Relaxed structures: Na(110) on MoC(10−10) (tungsten carbide structure)

The metal film is strained to fit the substrate, and the learned potential PET-MAD placed it. DFT then relaxed the substrate's upper half and the film's two nearest planes, with the rest of the film rigid.

The interface (36 C, 36 Mo and 24 Na atoms), relaxed in r2SCAN+rVV10:
96
Lattice="0 -8.4446 0 8.7179 -2.8149 0 0 0 30.5042" pbc="T T F"
C 0.004 -8.444 5.5
C 2.91 -8.444 5.5
C 5.816 -8.444 5.5
C 0.004 -5.629 5.5
C 2.91 -5.629 5.5
C 5.816 -5.629 5.5
C 0.004 -2.814 5.5
C 2.91 -2.814 5.5
C 5.816 -2.814 5.5
Mo 4.364 -9.851 5.885
Mo 7.27 -9.851 5.885
Mo 1.458 -7.036 5.885
Mo 4.364 -7.036 5.885
Mo 7.27 -7.036 5.885
Mo 1.458 -4.221 5.885
Mo 4.364 -4.221 5.885
Mo 7.27 -4.221 5.885
Mo 1.458 -1.406 5.885
Mo 2.906 -8.445 8.004
Mo 5.812 -8.445 8.004
Mo 0 -5.63 8.004
Mo 2.906 -5.63 8.004
Mo 5.812 -5.63 8.004
Mo 0 -2.815 8.004
Mo 2.906 -2.815 8.004
Mo 5.812 -2.815 8.004
Mo 0 0 8.004
C 7.265 -9.852 8.832
C 1.453 -7.037 8.832
C 4.359 -7.037 8.832
C 7.265 -7.037 8.832
C 1.453 -4.222 8.832
C 4.359 -4.222 8.832
C 7.265 -4.222 8.832
C 1.453 -1.407 8.832
C 4.359 -1.407 8.832
Mo 1.453 -8.444 10.524
Mo 4.359 -8.445 10.524
Mo 7.264 -8.445 10.523
Mo 1.454 -5.63 10.525
Mo 4.357 -5.63 10.523
Mo 7.266 -5.63 10.524
Mo 1.451 -2.815 10.524
Mo 4.36 -2.815 10.524
Mo 7.264 -2.816 10.524
C 5.814 -9.853 11.367
C 8.716 -9.855 11.352
C 2.908 -7.038 11.364
C 5.811 -7.039 11.353
C 0.001 -4.222 11.36
C 2.905 -4.223 11.36
C 5.812 -4.221 11.356
C 0 -1.407 11.366
C 2.904 -1.407 11.353
Mo 2.909 -8.451 13.048
Mo 0 -8.44 13.045
Mo 0.002 -5.636 13.032
Mo 5.814 -5.632 13.023
Mo 2.906 -2.81 13.029
Mo 5.813 -8.441 13.056
Mo 2.908 -5.626 13.066
Mo 0.002 -2.814 13.069
Mo 5.814 -2.82 13.063
C 7.274 -9.846 13.743
C 1.446 -7.04 13.71
C 4.365 -7.032 13.748
C 7.259 -7.034 13.717
C 4.359 -4.219 13.74
C 1.462 -1.406 13.744
C 4.352 -1.415 13.726
C 1.45 -4.226 13.755
C 7.258 -4.231 13.751
Na 5.764 -9.763 15.917
Na 8.599 -7.758 15.895
Na 2.826 -7.342 15.912
Na 5.687 -5.441 15.878
Na 8.679 -3.724 15.91
Na 2.833 -3.23 15.886
Na 8.608 -9.967 18.98
Na 5.696 -7.608 18.987
Na 8.606 -5.747 19.026
Na 2.79 -5.269 19.013
Na 5.705 -3.41 19.012
Na 2.801 -1.068 18.987
Na 5.671 -9.738 22.012
Na 8.577 -7.861 22.012
Na 2.766 -7.392 22.012
Na 5.671 -5.515 22.012
Na 8.577 -3.639 22.012
Na 2.766 -3.17 22.012
Na 8.577 -9.972 24.989
Na 5.671 -7.627 24.989
Na 8.577 -5.75 24.989
Na 2.766 -5.281 24.989
Na 5.671 -3.404 24.989
Na 2.766 -1.058 24.989

The strained film alone (24 Na atoms), relaxed in r2SCAN+rVV10:
24
Lattice="0 -8.4446 0 8.7179 -2.8149 0 0 0 30.5042" pbc="T T F"
Na 5.734 -9.74 16.025
Na 8.626 -7.827 16.024
Na 2.822 -7.369 16.025
Na 5.717 -5.49 16.017
Na 8.648 -3.657 16.027
Na 2.829 -3.178 16.019
Na 8.607 -9.966 18.958
Na 5.7 -7.614 18.965
Na 8.607 -5.747 18.992
Na 2.793 -5.272 18.983
Na 5.703 -3.405 18.984
Na 2.798 -1.059 18.966
Na 5.671 -9.738 22.012
Na 8.577 -7.861 22.012
Na 2.766 -7.392 22.012
Na 5.671 -5.515 22.012
Na 8.577 -3.639 22.012
Na 2.766 -3.17 22.012
Na 8.577 -9.972 24.989
Na 5.671 -7.627 24.989
Na 8.577 -5.75 24.989
Na 2.766 -5.281 24.989
Na 5.671 -3.404 24.989
Na 2.766 -1.058 24.989

The substrate's slab alone (36 C and 36 Mo atoms), relaxed in r2SCAN+rVV10:
72
Lattice="0 -8.4446 0 8.7179 -2.8149 0 0 0 30.5042" pbc="T T F"
C 0.004 -8.444 5.5
C 2.91 -8.444 5.5
C 5.816 -8.444 5.5
C 0.004 -5.629 5.5
C 2.91 -5.629 5.5
C 5.816 -5.629 5.5
C 0.004 -2.814 5.5
C 2.91 -2.814 5.5
C 5.816 -2.814 5.5
Mo 4.364 -9.851 5.885
Mo 7.27 -9.851 5.885
Mo 1.458 -7.036 5.885
Mo 4.364 -7.036 5.885
Mo 7.27 -7.036 5.885
Mo 1.458 -4.221 5.885
Mo 4.364 -4.221 5.885
Mo 7.27 -4.221 5.885
Mo 1.458 -1.406 5.885
Mo 2.906 -8.445 8.004
Mo 5.812 -8.445 8.004
Mo 0 -5.63 8.004
Mo 2.906 -5.63 8.004
Mo 5.812 -5.63 8.004
Mo 0 -2.815 8.004
Mo 2.906 -2.815 8.004
Mo 5.812 -2.815 8.004
Mo 0 0 8.004
C 7.265 -9.852 8.832
C 1.453 -7.037 8.832
C 4.359 -7.037 8.832
C 7.265 -7.037 8.832
C 1.453 -4.222 8.832
C 4.359 -4.222 8.832
C 7.265 -4.222 8.832
C 1.453 -1.407 8.832
C 4.359 -1.407 8.832
Mo 1.453 -8.445 10.524
Mo 4.359 -8.445 10.524
Mo 7.265 -8.445 10.524
Mo 1.453 -5.631 10.524
Mo 4.359 -5.631 10.524
Mo 7.265 -5.631 10.524
Mo 1.453 -2.816 10.524
Mo 4.359 -2.816 10.524
Mo 7.265 -2.816 10.524
C 5.811 -9.853 11.347
C 0 -7.038 11.347
C 2.905 -7.038 11.347
C 5.811 -7.038 11.347
C 0 -4.223 11.347
C 2.905 -4.223 11.347
C 5.811 -4.223 11.347
C 0 -1.409 11.347
C 2.905 -1.408 11.347
Mo 2.905 -8.446 13.061
Mo 5.811 -8.446 13.061
Mo -0.001 -5.632 13.061
Mo 2.905 -5.632 13.061
Mo 5.811 -5.632 13.061
Mo -0.001 -2.817 13.061
Mo 2.905 -2.817 13.061
Mo 5.811 -2.817 13.061
Mo -0.001 -0.002 13.061
C 7.264 -9.854 13.653
C 1.452 -7.039 13.653
C 4.358 -7.039 13.653
C 7.264 -7.039 13.653
C 1.452 -4.224 13.653
C 4.358 -4.224 13.653
C 7.264 -4.224 13.653
C 1.452 -1.409 13.653
C 4.358 -1.409 13.653

The strained film alone (24 Na atoms), relaxed in r2SCAN+rVV10:
24
Lattice="0 -8.4446 0 8.7179 -2.8149 0 0 0 30.5042" pbc="T T F"
Na 5.671 -9.731 15.532
Na 8.577 -7.855 15.532
Na 2.765 -7.386 15.532
Na 5.671 -5.509 15.532
Na 8.577 -3.632 15.532
Na 2.765 -3.163 15.532
Na 8.577 -9.966 18.509
Na 5.671 -7.62 18.509
Na 8.577 -5.744 18.509
Na 2.765 -5.274 18.509
Na 5.671 -3.398 18.509
Na 2.765 -1.052 18.509
Na 5.671 -9.731 21.485
Na 8.577 -7.855 21.485
Na 2.765 -7.386 21.485
Na 5.671 -5.509 21.485
Na 8.577 -3.632 21.485
Na 2.765 -3.163 21.485
Na 8.577 -9.966 24.462
Na 5.671 -7.62 24.462
Na 8.577 -5.744 24.462
Na 2.765 -5.274 24.462
Na 5.671 -3.398 24.462
Na 2.765 -1.052 24.462
